Relaxed point defects in TaCo3 (Pm-3m)

Each is one defect in a periodic cell, named by the atoms that it adds and removes. Nearby atoms may have rearranged, and its site needn't be the most stable one. Unless it was free, the lattice is the bulk crystal's, which may come from another functional.

One interstitial H atom (Co27HTa9, net moment 15.7 μB), relaxed in r2SCAN with the lattice free:
37
Lattice="10.8667 -3.6232 7.245 3.6232 -7.245 10.8667 10.8674 -10.8674 10.8674" pbc="T T T"
Co 5.436 -1.816 3.626
Co 5.431 -3.627 5.438
Co 5.431 -5.436 7.249
Co 9.054 -5.44 7.247
Ta 7.236 -7.242 7.255
Co 9.055 -7.248 9.055
Co 10.866 -5.435 9.058
Co 9.058 -9.062 10.868
Ta 7.254 -7.256 10.862
Ta 10.859 -7.241 10.862
Co 12.679 -10.89 12.681
Co 7.247 -9.058 12.679
Co 10.848 -9.061 12.68
H 12.678 -9.061 12.681
Co 14.508 -9.06 12.682
Co 12.678 -12.683 14.492
Ta 7.253 -10.863 14.485
Ta 10.859 -10.881 14.499
Ta 14.497 -10.88 14.501
Co 12.678 -9.061 14.511
Co 12.678 -14.475 16.304
Co 10.866 -12.685 16.305
Co 14.49 -12.686 16.304
Co 18.112 -12.685 16.302
Co 12.677 -10.874 16.301
Co 16.301 -10.873 16.307
Ta 14.497 -14.486 18.123
Ta 18.112 -14.494 18.115
Co 16.302 -12.681 18.115
Ta 14.483 -10.88 18.106
Co 14.49 -16.305 19.926
Co 18.111 -16.304 19.928
Co 16.302 -14.493 19.928
Co 19.925 -14.494 19.924
Co 16.302 -16.305 21.718
Co 19.92 -16.305 21.736
Co 19.923 -18.117 23.548
